Relaxed structures: I4/mmm TiAl3(101) on Cmmm BiTi8O7(010)

4 cells of TiAl3(101) on 3 of BiTi8O7(010), with [010] along [100]; the film is strained by +2.2% and −3.5% in the plane and +0.0% along its normal. The learned potential PET-MAD placed the film on the substrate, for up to three pairs of terminations. DFT then relaxed up to 6 Å on each side of the interface, with the rest of the substrate held and the rest of the film rigid, and the same atoms of each slab alone.

The interface (48 Al, 6 Bi, 42 O and 64 Ti atoms), relaxed in r2SCAN+rVV10:
160
Lattice="0 7.7975 0 -9.0365 0 0 0 0 43.2" pbc="T T F"
O -7.529 2.413 6.788
O -4.517 2.413 6.788
O -1.504 2.413 6.788
O -7.527 5.392 6.788
O -4.515 5.392 6.788
O -1.502 5.392 6.788
Ti -9.034 1.487 7.601
Ti -6.021 1.487 7.601
Ti -3.009 1.487 7.601
Ti -9.032 6.32 7.601
Ti -6.02 6.32 7.601
Ti -3.008 6.32 7.601
O -7.528 0.005 7.696
O -4.516 0.005 7.696
O -1.504 0.005 7.696
Ti -7.528 3.904 8
Ti -4.516 3.904 8
Ti -1.504 3.904 8
Ti -7.53 0.005 9.683
Ti -4.518 0.005 9.683
Ti -1.505 0.005 9.683
O -7.528 3.905 10.033
O -4.516 3.905 10.033
O -1.504 3.905 10.033
Ti -9.033 2.479 10.145
Ti -6.02 2.479 10.145
Ti -3.008 2.479 10.145
Ti -9.031 5.33 10.146
Ti -6.019 5.33 10.146
Ti -3.007 5.33 10.146
O -7.527 1.419 11.047
O -4.514 1.419 11.047
O -1.502 1.419 11.047
O -7.526 6.388 11.049
O -4.514 6.388 11.049
O -1.501 6.388 11.049
O -6.024 0 13.053
O -3.012 0 13.053
O 0 0 13.053
Ti -7.53 1.369 13.053
Ti -4.518 1.369 13.053
Ti -1.506 1.369 13.053
Bi -6.024 3.899 13.053
Bi -3.012 3.899 13.053
Bi 0 3.899 13.053
Ti -7.53 6.428 13.053
Ti -4.518 6.428 13.053
Ti -1.506 6.428 13.053
O -7.53 1.374 15.063
O -4.518 1.374 15.063
O -1.506 1.374 15.063
O -7.53 6.423 15.063
O -4.518 6.423 15.063
O -1.506 6.423 15.063
Ti -6.024 2.465 15.921
Ti -3.012 2.465 15.921
Ti 0 2.465 15.921
Ti -6.024 5.332 15.921
Ti -3.012 5.332 15.921
Ti 0 5.332 15.921
O -7.53 3.899 16.021
O -4.518 3.899 16.021
O -1.506 3.899 16.021
Ti -7.53 0 16.482
Ti -4.518 0 16.482
Ti -1.506 0 16.482
Ti -7.535 3.899 18.029
Ti -4.51 3.899 18.009
Ti -1.508 3.899 18.003
O -7.542 0 18.493
O -4.546 0 18.468
O -1.477 0.001 18.488
Ti -6.032 1.444 18.567
Ti -3.024 1.429 18.552
Ti -9.018 1.452 18.573
Ti -9.019 6.346 18.573
Ti -6.031 6.354 18.566
Ti -3.024 6.37 18.552
O -7.506 2.512 19.438
O -4.526 2.516 19.394
O -1.506 2.466 19.37
O -7.505 5.286 19.437
O -4.526 5.283 19.394
O -1.506 5.333 19.371
O -2.909 3.9 21.18
O -0.022 3.9 21.172
Bi -6.092 0.002 21.428
Bi -3.121 0.002 21.383
Ti -4.421 2.572 21.447
Ti -1.46 2.559 21.379
Ti -4.42 5.229 21.447
Ti -1.46 5.242 21.381
Ti -7.556 5.219 21.546
Ti -7.556 2.582 21.55
O -5.907 3.901 21.577
Bi -0.16 0.002 21.805
Al -2.984 2.028 23.654
Al -2.984 5.781 23.654
Al -7.845 3.905 23.814
Al -7.432 0.007 23.912
Ti -4.819 0.006 24.191
Ti -4.934 3.904 24.228
Ti -0.357 1.834 24.33
Ti -0.357 5.974 24.33
Al -2.293 0.006 25.247
Al -6.764 2.031 25.268
Al -2.267 3.905 25.279
Al -6.764 5.779 25.267
Al -4.19 1.964 26.093
Al -4.19 5.846 26.093
Al -8.765 0.006 26.217
Al -8.768 3.905 26.195
Al -6.034 0.006 26.96
Al -1.531 1.954 26.996
Al -6.023 3.905 27.013
Al -1.531 5.856 26.996
Ti -3.399 0.006 27.845
Ti -7.912 1.956 27.864
Ti -3.4 3.905 27.878
Ti -7.912 5.854 27.864
Al -5.272 1.946 28.729
Al -5.273 5.863 28.729
Al -0.765 0.006 28.766
Al -0.764 3.905 28.751
Al -7.144 0.007 29.601
Al -2.626 1.956 29.601
Al -7.144 3.906 29.601
Al -2.626 5.855 29.601
Al -4.509 0.004 30.476
Al -9.027 1.954 30.476
Al -4.509 3.903 30.476
Al -9.027 5.853 30.476
Ti -1.88 0.007 31.345
Ti -6.398 1.956 31.345
Ti -1.88 3.905 31.345
Ti -6.398 5.855 31.345
Al -8.285 0.006 32.205
Al -3.766 1.956 32.205
Al -8.285 3.905 32.205
Al -3.766 5.855 32.205
Al -5.628 0.007 33.07
Al -1.11 1.956 33.07
Al -5.628 3.906 33.07
Al -1.11 5.855 33.07
Al -2.986 0.007 33.909
Al -7.504 1.956 33.909
Al -2.986 3.906 33.909
Al -7.504 5.855 33.909
Ti -0.365 0.005 34.831
Ti -4.883 1.954 34.831
Ti -0.365 3.903 34.831
Ti -4.883 5.853 34.831
Al -6.678 0.008 35.679
Al -2.16 1.957 35.679
Al -6.678 3.907 35.679
Al -2.16 5.856 35.679
Al -3.791 0.008 36.424
Al -8.309 1.957 36.424
Al -3.791 3.906 36.424
Al -8.309 5.856 36.424

The strained slab of I4/mmm TiAl3(101) alone (48 Al and 16 Ti atoms), relaxed in r2SCAN+rVV10:
64
Lattice="0 7.7975 0 -9.0365 0 0 0 0 25.92" pbc="T T F"
Al -7.607 0.011 6.522
Al -3.089 1.961 6.522
Al -7.608 3.909 6.522
Al -3.089 5.859 6.522
Ti -4.883 0.011 7.259
Ti -0.364 1.96 7.259
Ti -4.883 3.91 7.259
Ti -0.364 5.859 7.259
Al -2.273 0.011 8.158
Al -6.792 1.96 8.158
Al -2.273 3.91 8.158
Al -6.792 5.859 8.158
Al -8.7 0.011 9.049
Al -4.182 1.96 9.048
Al -8.7 3.91 9.048
Al -4.182 5.859 9.048
Al -6.043 0.011 9.916
Al -1.525 1.96 9.916
Al -6.043 3.91 9.916
Al -1.525 5.859 9.916
Ti -3.41 0.011 10.802
Ti -7.929 1.96 10.802
Ti -3.41 3.91 10.802
Ti -7.929 5.859 10.802
Al -0.766 0.011 11.678
Al -5.284 1.96 11.678
Al -0.766 3.909 11.678
Al -5.284 5.859 11.678
Al -7.151 0.012 12.543
Al -2.633 1.961 12.543
Al -7.151 3.91 12.543
Al -2.633 5.86 12.543
Al -4.516 0.009 13.418
Al -9.034 1.959 13.418
Al -4.516 3.908 13.418
Al -9.034 5.857 13.418
Ti -1.887 0.011 14.287
Ti -6.405 1.961 14.287
Ti -1.887 3.91 14.287
Ti -6.405 5.859 14.287
Al -8.292 0.011 15.147
Al -3.773 1.96 15.147
Al -8.292 3.91 15.147
Al -3.773 5.859 15.147
Al -5.636 0.012 16.012
Al -1.117 1.961 16.012
Al -5.636 3.91 16.012
Al -1.117 5.86 16.012
Al -2.993 0.012 16.851
Al -7.511 1.961 16.851
Al -2.993 3.91 16.851
Al -7.511 5.86 16.851
Ti -0.372 0.009 17.773
Ti -4.89 1.959 17.773
Ti -0.372 3.908 17.773
Ti -4.89 5.857 17.773
Al -6.686 0.013 18.622
Al -2.167 1.962 18.622
Al -6.686 3.911 18.622
Al -2.167 5.861 18.622
Al -3.798 0.012 19.366
Al -8.316 1.962 19.366
Al -3.798 3.911 19.366
Al -8.316 5.861 19.366

The interface (48 Al, 6 Bi, 42 O and 64 Ti atoms), relaxed in r2SCAN+rVV10:
160
Lattice="0 7.7975 0 -9.0365 0 0 0 0 43.2" pbc="T T F"
Bi -9.033 7.787 6.915
Bi -6.021 7.787 6.915
Bi -3.009 7.787 6.915
O -6.027 3.889 7.085
O -3.015 3.889 7.085
O -0.003 3.889 7.085
Ti -7.531 2.537 7.356
Ti -4.519 2.537 7.356
Ti -1.507 2.537 7.356
Ti -7.535 5.237 7.361
Ti -4.523 5.237 7.361
Ti -1.51 5.237 7.361
O -7.529 2.519 9.249
O -4.517 2.519 9.249
O -1.505 2.519 9.249
O -7.532 5.274 9.252
O -4.519 5.274 9.252
O -1.507 5.274 9.252
Ti -6.026 1.415 10.103
Ti -3.013 1.415 10.103
Ti -0.001 1.415 10.103
Ti -6.025 6.378 10.105
Ti -3.013 6.378 10.105
Ti 0 6.378 10.105
O -7.533 7.796 10.182
O -4.52 7.796 10.182
O -1.508 7.796 10.182
Ti -7.531 3.896 10.667
Ti -4.519 3.896 10.667
Ti -1.507 3.896 10.667
Ti -7.53 0 12.182
Ti -4.518 0 12.182
Ti -1.506 0 12.182
O -7.53 3.899 12.643
O -4.518 3.899 12.643
O -1.506 3.899 12.643
Ti -6.024 2.465 12.743
Ti -3.012 2.465 12.743
Ti 0 2.465 12.743
Ti -6.024 5.332 12.743
Ti -3.012 5.332 12.743
Ti 0 5.332 12.743
O -7.53 1.374 13.601
O -4.518 1.374 13.601
O -1.506 1.374 13.601
O -7.53 6.423 13.601
O -4.518 6.423 13.601
O -1.506 6.423 13.601
O -6.024 0 15.611
O -3.012 0 15.611
O 0 0 15.611
Ti -7.53 1.369 15.611
Ti -4.518 1.369 15.611
Ti -1.506 1.369 15.611
Bi -6.024 3.899 15.611
Bi -3.012 3.899 15.611
Bi 0 3.899 15.611
Ti -7.53 6.428 15.611
Ti -4.518 6.428 15.611
Ti -1.506 6.428 15.611
O -7.53 1.371 17.616
O -4.498 1.37 17.623
O -1.51 1.378 17.618
O -7.53 6.43 17.616
O -4.498 6.431 17.623
O -1.51 6.422 17.618
Ti -6.015 2.463 18.463
Ti -3.005 2.462 18.495
Ti -0.001 2.474 18.476
O -7.529 3.901 18.519
Ti -6.015 5.338 18.463
Ti -3.004 5.34 18.495
Ti -0.001 5.327 18.476
O -4.497 3.901 18.576
O -1.514 3.901 18.617
Ti -7.51 0.002 19.032
Ti -4.55 0.002 19.039
Ti -1.482 0.002 19.009
Ti -7.505 3.9 20.488
Ti -4.527 3.9 20.563
Ti -1.506 3.9 20.618
O -7.516 0.002 21.013
O -4.481 0.002 21.034
O -1.531 0.002 21.005
Ti -9.027 1.422 21.147
Ti -2.978 1.451 21.078
Ti -2.978 6.35 21.078
Ti -9.027 6.379 21.148
Ti -6.05 1.421 21.225
Ti -6.05 6.381 21.227
O -4.494 2.537 21.97
O -7.594 2.646 21.972
O -7.594 5.155 21.972
O -4.494 5.264 21.969
O -1.479 2.494 22.05
O -1.479 5.307 22.05
Al -8.178 3.9 23.341
Al -8.54 0.001 23.623
Al -4.143 1.925 23.66
Al -4.143 5.876 23.66
Ti -1.376 2.009 24.025
Ti -1.376 5.791 24.025
Ti -5.901 0.001 24.433
Ti -5.808 3.901 24.521
Al -3.232 0.002 25.13
Al -7.772 1.967 25.181
Al -3.243 3.9 25.192
Al -7.772 5.833 25.182
Al -0.636 3.9 25.935
Al -0.687 0.002 26
Al -5.213 1.937 26.152
Al -5.213 5.864 26.152
Al -2.493 1.946 26.887
Al -2.493 5.854 26.887
Al -7.072 0.002 26.951
Al -7.047 3.9 26.981
Ti -4.395 0.002 27.786
Ti -8.922 1.96 27.767
Ti -4.391 3.901 27.779
Ti -8.922 5.84 27.767
Al -1.747 0.001 28.638
Al -1.749 3.9 28.622
Al -6.29 1.947 28.695
Al -6.29 5.853 28.695
Al -8.149 0.002 29.52
Al -3.631 1.952 29.52
Al -8.149 3.901 29.52
Al -3.631 5.851 29.52
Al -5.514 0 30.395
Al -0.996 1.949 30.395
Al -5.514 3.899 30.395
Al -0.996 5.848 30.395
Ti -2.885 0.002 31.264
Ti -7.403 1.952 31.264
Ti -2.885 3.901 31.264
Ti -7.403 5.85 31.264
Al -0.253 0.002 32.123
Al -4.771 1.951 32.123
Al -0.253 3.901 32.123
Al -4.771 5.85 32.123
Al -6.633 0.002 32.989
Al -2.115 1.952 32.989
Al -6.633 3.901 32.989
Al -2.115 5.851 32.989
Al -3.991 0.002 33.828
Al -8.509 1.952 33.828
Al -3.991 3.901 33.828
Al -8.509 5.851 33.828
Ti -1.369 0 34.75
Ti -5.888 1.95 34.75
Ti -1.369 3.899 34.75
Ti -5.888 5.848 34.75
Al -7.683 0.003 35.599
Al -3.165 1.953 35.599
Al -7.683 3.902 35.599
Al -3.165 5.851 35.599
Al -4.796 0.003 36.343
Al -0.277 1.952 36.343
Al -4.796 3.902 36.343
Al -0.277 5.851 36.343

The interface (48 Al, 6 Bi, 42 O and 64 Ti atoms), relaxed in r2SCAN+rVV10:
160
Lattice="0 7.7975 0 -9.0365 0 0 0 0 43.2" pbc="T T F"
O -7.529 2.413 6.761
O -4.517 2.413 6.761
O -1.504 2.413 6.761
O -7.527 5.392 6.762
O -4.515 5.392 6.762
O -1.502 5.392 6.762
Ti -9.034 1.487 7.574
Ti -6.021 1.487 7.574
Ti -3.009 1.487 7.574
Ti -9.032 6.32 7.574
Ti -6.02 6.32 7.574
Ti -3.008 6.32 7.574
O -7.528 0.005 7.669
O -4.516 0.005 7.669
O -1.504 0.005 7.669
Ti -7.528 3.904 7.974
Ti -4.516 3.904 7.974
Ti -1.504 3.904 7.974
Ti -7.53 0.005 9.657
Ti -4.518 0.005 9.657
Ti -1.505 0.005 9.657
O -7.528 3.905 10.007
O -4.516 3.905 10.007
O -1.504 3.905 10.007
Ti -9.033 2.479 10.119
Ti -6.02 2.479 10.119
Ti -3.008 2.479 10.119
Ti -9.031 5.33 10.12
Ti -6.019 5.33 10.12
Ti -3.007 5.33 10.12
O -7.527 1.419 11.021
O -4.514 1.419 11.021
O -1.502 1.419 11.021
O -7.526 6.388 11.023
O -4.514 6.388 11.023
O -1.501 6.388 11.023
O -6.024 0 13.027
O -3.012 0 13.027
O 0 0 13.027
Ti -7.53 1.369 13.027
Ti -4.518 1.369 13.027
Ti -1.506 1.369 13.027
Bi -6.024 3.899 13.027
Bi -3.012 3.899 13.027
Bi 0 3.899 13.027
Ti -7.53 6.428 13.027
Ti -4.518 6.428 13.027
Ti -1.506 6.428 13.027
O -7.53 1.374 15.037
O -4.518 1.374 15.037
O -1.506 1.374 15.037
O -7.53 6.423 15.037
O -4.518 6.423 15.037
O -1.506 6.423 15.037
Ti -6.024 2.465 15.895
Ti -3.012 2.465 15.895
Ti 0 2.465 15.895
Ti -6.024 5.332 15.895
Ti -3.012 5.332 15.895
Ti 0 5.332 15.895
O -7.53 3.899 15.995
O -4.518 3.899 15.995
O -1.506 3.899 15.995
Ti -7.53 0 16.455
Ti -4.518 0 16.455
Ti -1.506 0 16.455
Ti -7.534 3.898 18
Ti -4.526 3.898 17.983
Ti -1.503 3.9 17.999
O -7.544 7.796 18.415
O -4.491 7.796 18.441
O -1.536 7.796 18.427
Ti -6.032 1.435 18.54
Ti -0.01 1.445 18.53
Ti -0.011 6.349 18.534
Ti -6.032 6.359 18.538
Ti -3.011 1.457 18.558
Ti -3.01 6.339 18.557
O -7.541 2.503 19.392
O -4.528 2.511 19.374
O -1.504 2.511 19.399
O -7.539 5.291 19.395
O -4.528 5.286 19.375
O -1.507 5.285 19.404
O -6.021 3.891 21.235
Bi 0 7.795 21.185
O -3.05 3.891 21.266
O -0.005 3.892 21.35
Bi -6.07 7.791 21.254
Ti -4.526 2.563 21.415
Ti -4.524 5.218 21.417
Ti -1.573 2.539 21.494
Ti -7.511 2.582 21.485
Ti -7.513 5.2 21.493
Ti -1.57 5.244 21.516
Bi -3.09 7.792 21.557
Al -1.132 7.749 23.679
Al -5.876 1.844 23.75
Al -1.159 3.864 23.772
Al -5.864 5.875 23.755
Al -2.965 1.921 24.302
Al -7.452 3.862 24.341
Al -2.974 5.798 24.305
Al -7.458 7.753 24.57
Ti -0.194 1.901 25.258
Ti -4.74 3.851 25.254
Ti -0.196 5.815 25.265
Ti -4.773 7.76 25.4
Al -2.14 3.858 26.195
Al -2.145 7.754 26.151
Al -6.654 1.933 26.265
Al -6.653 5.781 26.265
Al -4.003 1.923 27.039
Al -8.53 3.856 27.042
Al -4.005 5.79 27.037
Al -8.56 7.756 27.084
Al -1.362 1.912 27.913
Al -5.875 3.856 27.945
Al -1.363 5.801 27.914
Al -5.903 7.755 27.939
Ti -7.77 1.915 28.811
Ti -3.238 3.856 28.785
Ti -7.77 5.798 28.812
Ti -3.252 7.755 28.766
Al -5.128 1.907 29.67
Al -0.61 3.856 29.67
Al -5.128 5.805 29.67
Al -0.61 7.755 29.67
Al -2.485 1.908 30.543
Al -7.003 3.858 30.543
Al -2.485 5.807 30.543
Al -7.003 7.756 30.543
Al -8.886 1.906 31.418
Al -4.368 3.855 31.418
Al -8.886 5.804 31.418
Al -4.368 7.754 31.418
Ti -6.255 1.906 32.266
Ti -1.737 3.855 32.266
Ti -6.255 5.805 32.266
Ti -1.737 7.754 32.266
Al -3.624 1.906 33.142
Al -8.142 3.855 33.142
Al -3.624 5.805 33.142
Al -8.142 7.754 33.142
Al -0.968 1.907 33.988
Al -5.486 3.856 33.988
Al -0.968 5.806 33.988
Al -5.486 7.755 33.988
Al -7.396 1.905 34.918
Al -2.877 3.855 34.918
Al -7.396 5.804 34.918
Al -2.877 7.753 34.918
Ti -4.757 1.905 35.75
Ti -0.238 3.854 35.75
Ti -4.757 5.804 35.75
Ti -0.238 7.753 35.75
Al -2.03 1.906 36.545
Al -6.548 3.855 36.545
Al -2.03 5.805 36.545
Al -6.548 7.754 36.545

The strained slab of I4/mmm TiAl3(101) alone (48 Al and 16 Ti atoms), relaxed in r2SCAN+rVV10:
64
Lattice="0 7.7975 0 -9.0365 0 0 0 0 25.92" pbc="T T F"
Al -5.973 1.902 6.537
Al -1.454 3.852 6.537
Al -5.971 5.801 6.537
Al -1.453 7.75 6.537
Al -3.055 1.902 7.233
Al -7.574 3.852 7.233
Al -3.056 5.801 7.233
Al -7.574 7.749 7.233
Ti -0.325 1.902 8.079
Ti -4.843 3.851 8.079
Ti -0.326 5.801 8.079
Ti -4.844 7.751 8.079
Al -6.745 1.902 9.043
Al -2.227 3.851 9.043
Al -6.745 5.801 9.043
Al -2.227 7.75 9.043
Al -4.104 1.902 9.864
Al -8.623 3.851 9.864
Al -4.104 5.801 9.864
Al -8.623 7.75 9.864
Al -1.444 1.902 10.737
Al -5.962 3.851 10.737
Al -1.444 5.801 10.737
Al -5.962 7.75 10.737
Ti -7.84 1.902 11.611
Ti -3.322 3.852 11.611
Ti -7.84 5.801 11.611
Ti -3.322 7.75 11.611
Al -5.194 1.901 12.492
Al -0.676 3.851 12.492
Al -5.194 5.8 12.492
Al -0.676 7.75 12.492
Al -2.551 1.903 13.365
Al -7.069 3.853 13.365
Al -2.551 5.802 13.365
Al -7.069 7.751 13.365
Al -8.952 1.901 14.24
Al -4.434 3.85 14.24
Al -8.952 5.799 14.24
Al -4.434 7.749 14.24
Ti -6.321 1.901 15.087
Ti -1.803 3.85 15.087
Ti -6.321 5.8 15.087
Ti -1.803 7.749 15.087
Al -3.69 1.901 15.964
Al -8.208 3.85 15.964
Al -3.69 5.8 15.964
Al -8.208 7.749 15.964
Al -1.033 1.902 16.81
Al -5.551 3.851 16.81
Al -1.033 5.801 16.81
Al -5.551 7.75 16.81
Al -7.462 1.9 17.74
Al -2.943 3.849 17.74
Al -7.462 5.799 17.74
Al -2.943 7.748 17.74
Ti -4.822 1.9 18.572
Ti -0.304 3.849 18.572
Ti -4.822 5.799 18.572
Ti -0.304 7.748 18.572
Al -2.096 1.901 19.366
Al -6.614 3.85 19.366
Al -2.096 5.8 19.366
Al -6.614 7.749 19.366
